Relaxed point defects in Sc4Ru7As6 (Im-3m)

Each is one defect in a periodic cell, named by the atoms that it adds and removes. Nearby atoms may have rearranged, and its site needn't be the most stable one. Unless it was free, the lattice is the bulk crystal's, which may come from another functional.

One interstitial He atom (As6HeRu7Sc4, net moment 0.6 μB), relaxed in r2SCAN with the lattice free:
18
Lattice="-4.0851 -4.0851 -4.0658 4.0851 -4.0658 -4.0851 4.0659 -4.0851 4.0851" pbc="T T T"
Ru 0.048 -8.108 -8.015
As 0.158 -7.997 -5.467
As 4.138 -9.571 -3.955
Ru 2.143 -8.044 -3.977
Ru 0.111 -6.012 -3.977
As -1.416 -4.017 -3.955
As 0.053 -8.102 -2.467
Sc 2.499 -5.656 -2.316
Ru 4.16 -8.044 -1.96
Ru 0.111 -3.995 -1.96
Sc 2.132 -10.086 -1.949
Sc -1.931 -6.023 -1.949
He 1.461 -6.694 -1.278
As 5.651 -7.997 0.025
As 0.158 -2.505 0.025
Ru 4.16 -6.012 0.072
Ru 2.143 -3.995 0.072
Sc 2.132 -6.023 2.114
